Relaxed structures: SrNiO3

A uniaxial stress strained SrNiO3 along [1-100]. Positive strain is tensile. The atoms and the rest of the lattice relaxed, so that the only stress is the imposed one.

SrNiO3 (P63/mmc), unstable to distortion according to a learned potential, relaxed in HSE06:
{"group": "P6_3/mmc", "cell": {"a": 5.385, "c": 4.733}, "sites": [["Ni", "2a", 0, 0, 0], ["O", "6h", 0.152, 0.3039, 0.25], ["Sr", "2d", "1/3", "2/3", 0.75]]}

SrNiO3 (P63/mmc), unstable to distortion according to a learned potential, relaxed in r2SCAN+rVV10:
{"group": "P6_3/mmc", "cell": {"a": 5.349, "c": 4.715}, "sites": [["Ni", "2a", 0, 0, 0], ["O", "6h", 0.1549, 0.3097, 0.25], ["Sr", "2d", "1/3", "2/3", 0.75]]}

SrNiO3 (P63/mmc), -3% uniaxial strain along [1-100], relaxed in HSE06:
{"group": "Cmcm", "cell": {"a": 5.442, "b": 9.047, "c": 4.746}, "sites": [["Ni", "4a", 0, 0, 0], ["O", "4c", 0, 0.1559, 0.75], ["O", "8g", 0.2259, 0.0771, 0.25], ["Sr", "4c", 0, 0.3336, 0.25]]}

SrNiO3 (P63/mmc), -3% uniaxial strain along [1-100], relaxed in PBEsol:
{"group": "Cmcm", "cell": {"a": 5.388, "b": 8.956, "c": 4.762}, "sites": [["Ni", "4a", 0, 0, 0], ["O", "4c", 0, 0.1592, 0.75], ["O", "8g", 0.2308, 0.0787, 0.25], ["Sr", "4c", 0, 0.3337, 0.25]]}

SrNiO3 (P63/mmc), -3% uniaxial strain along [1-100], relaxed in r2SCAN:
{"group": "Cmcm", "cell": {"a": 5.434, "b": 9.035, "c": 4.75}, "sites": [["Ni", "4a", 0, 0, 0], ["O", "4c", 0, 0.1578, 0.75], ["O", "8g", 0.2289, 0.0781, 0.25], ["Sr", "4c", 0, 0.3338, 0.25]]}

SrNiO3 (P63/mmc), -3% uniaxial strain along [1-100], relaxed in r2SCAN+rVV10:
{"group": "Cmcm", "cell": {"a": 5.405, "b": 8.986, "c": 4.731}, "sites": [["Ni", "4a", 0, 0, 0], ["O", "4c", 0, 0.1587, 0.75], ["O", "8g", 0.2302, 0.0785, 0.25], ["Sr", "4c", 0, 0.334, 0.25]]}

SrNiO3 (P63/mmc), -1.5% uniaxial strain along [1-100], relaxed in HSE06:
{"group": "Cmcm", "cell": {"a": 5.412, "b": 9.187, "c": 4.739}, "sites": [["Ni", "4a", 0, 0, 0], ["O", "4c", 0, 0.1539, 0.75], ["O", "8g", 0.227, 0.0766, 0.25], ["Sr", "4c", 0, 0.3333, 0.25]]}

SrNiO3 (P63/mmc), -1.5% uniaxial strain along [1-100], relaxed in PBEsol:
{"group": "Cmcm", "cell": {"a": 5.358, "b": 9.095, "c": 4.753}, "sites": [["Ni", "4a", 0, 0, 0], ["O", "4c", 0, 0.1572, 0.75], ["O", "8g", 0.2319, 0.0782, 0.25], ["Sr", "4c", 0, 0.3334, 0.25]]}

SrNiO3 (P63/mmc), -1.5% uniaxial strain along [1-100], relaxed in r2SCAN:
{"group": "Cmcm", "cell": {"a": 5.404, "b": 9.175, "c": 4.742}, "sites": [["Ni", "4a", 0, 0, 0], ["O", "4c", 0, 0.1559, 0.75], ["O", "8g", 0.23, 0.0775, 0.25], ["Sr", "4c", 0, 0.3335, 0.25]]}

SrNiO3 (P63/mmc), -1.5% uniaxial strain along [1-100], relaxed in r2SCAN+rVV10:
{"group": "Cmcm", "cell": {"a": 5.375, "b": 9.125, "c": 4.723}, "sites": [["Ni", "4a", 0, 0, 0], ["O", "4c", 0, 0.1568, 0.75], ["O", "8g", 0.2313, 0.078, 0.25], ["Sr", "4c", 0, 0.3336, 0.25]]}

SrNiO3 (P63/mmc), +1.5% uniaxial strain along [1-100], relaxed in HSE06:
{"group": "Cmcm", "cell": {"a": 5.36, "b": 9.466, "c": 4.727}, "sites": [["Ni", "4a", 0, 0, 0], ["O", "4c", 0, 0.1501, 0.25], ["O", "8g", 0.2289, 0.0753, 0.75], ["Sr", "4c", 0, 0.3337, 0.75]]}

SrNiO3 (P63/mmc), +1.5% uniaxial strain along [1-100], relaxed in PBEsol:
{"group": "Cmcm", "cell": {"a": 5.307, "b": 9.372, "c": 4.738}, "sites": [["Ni", "4a", 0, 0, 0], ["O", "4c", 0, 0.1534, 0.25], ["O", "8g", 0.2338, 0.0771, 0.75], ["Sr", "4c", 0, 0.3336, 0.75]]}

SrNiO3 (P63/mmc), +1.5% uniaxial strain along [1-100], relaxed in r2SCAN:
{"group": "Cmcm", "cell": {"a": 5.354, "b": 9.454, "c": 4.728}, "sites": [["Ni", "4a", 0, 0, 0], ["O", "4c", 0, 0.1521, 0.25], ["O", "8g", 0.2318, 0.0764, 0.75], ["Sr", "4c", 0, 0.3335, 0.75]]}

SrNiO3 (P63/mmc), +1.5% uniaxial strain along [1-100], relaxed in r2SCAN+rVV10:
{"group": "Cmcm", "cell": {"a": 5.326, "b": 9.403, "c": 4.709}, "sites": [["Ni", "4a", 0, 0, 0], ["O", "4c", 0, 0.153, 0.25], ["O", "8g", 0.2331, 0.0768, 0.75], ["Sr", "4c", 0, 0.3334, 0.75]]}

SrNiO3 (P63/mmc), +3% uniaxial strain along [1-100], relaxed in HSE06:
{"group": "Cmcm", "cell": {"a": 5.338, "b": 9.606, "c": 4.723}, "sites": [["Ni", "4a", 0, 0, 0], ["O", "4c", 0, 0.1482, 0.25], ["O", "8g", 0.2298, 0.0746, 0.75], ["Sr", "4c", 0, 0.3346, 0.75]]}

SrNiO3 (P63/mmc), +3% uniaxial strain along [1-100], relaxed in PBEsol:
{"group": "Cmcm", "cell": {"a": 5.285, "b": 9.51, "c": 4.731}, "sites": [["Ni", "4a", 0, 0, 0], ["O", "4c", 0, 0.1515, 0.25], ["O", "8g", 0.2347, 0.0765, 0.75], ["Sr", "4c", 0, 0.3342, 0.75]]}

SrNiO3 (P63/mmc), +3% uniaxial strain along [1-100], relaxed in r2SCAN:
{"group": "Cmcm", "cell": {"a": 5.333, "b": 9.594, "c": 4.723}, "sites": [["Ni", "4a", 0, 0, 0], ["O", "4c", 0, 0.1502, 0.25], ["O", "8g", 0.2327, 0.0757, 0.75], ["Sr", "4c", 0, 0.3341, 0.75]]}

SrNiO3 (P63/mmc), +3% uniaxial strain along [1-100], relaxed in r2SCAN+rVV10:
{"group": "Cmcm", "cell": {"a": 5.305, "b": 9.542, "c": 4.702}, "sites": [["Ni", "4a", 0, 0, 0], ["O", "4c", 0, 0.1512, 0.25], ["O", "8g", 0.234, 0.0762, 0.75], ["Sr", "4c", 0, 0.3337, 0.75]]}

SrNiO3 (P63/mmc), +3% uniaxial strain along [1-100], other dimensions held, relaxed in HSE06:
{"group": "Cmcm", "cell": {"a": 5.385, "b": 9.606, "c": 4.733}, "sites": [["Ni", "4a", 0, 0, 0], ["O", "4c", 0, 0.1482, 0.25], ["O", "8g", 0.2281, 0.0745, 0.75], ["Sr", "4c", 0, 0.3345, 0.75]]}

SrNiO3 (P63/mmc), +3% uniaxial strain along [1-100], other dimensions held, relaxed in PBEsol:
{"group": "Cmcm", "cell": {"a": 5.331, "b": 9.51, "c": 4.745}, "sites": [["Ni", "4a", 0, 0, 0], ["O", "4c", 0, 0.1515, 0.25], ["O", "8g", 0.233, 0.0762, 0.75], ["Sr", "4c", 0, 0.3342, 0.75]]}

SrNiO3 (P63/mmc), +3% uniaxial strain along [1-100], other dimensions held, relaxed in r2SCAN:
{"group": "Cmcm", "cell": {"a": 5.378, "b": 9.594, "c": 4.735}, "sites": [["Ni", "4a", 0, 0, 0], ["O", "4c", 0, 0.1502, 0.25], ["O", "8g", 0.231, 0.0755, 0.75], ["Sr", "4c", 0, 0.3341, 0.75]]}

SrNiO3 (P63/mmc), +3% uniaxial strain along [1-100], other dimensions held, relaxed in r2SCAN+rVV10:
{"group": "Cmcm", "cell": {"a": 5.349, "b": 9.542, "c": 4.716}, "sites": [["Ni", "4a", 0, 0, 0], ["O", "4c", 0, 0.1511, 0.25], ["O", "8g", 0.2324, 0.076, 0.75], ["Sr", "4c", 0, 0.3338, 0.75]]}
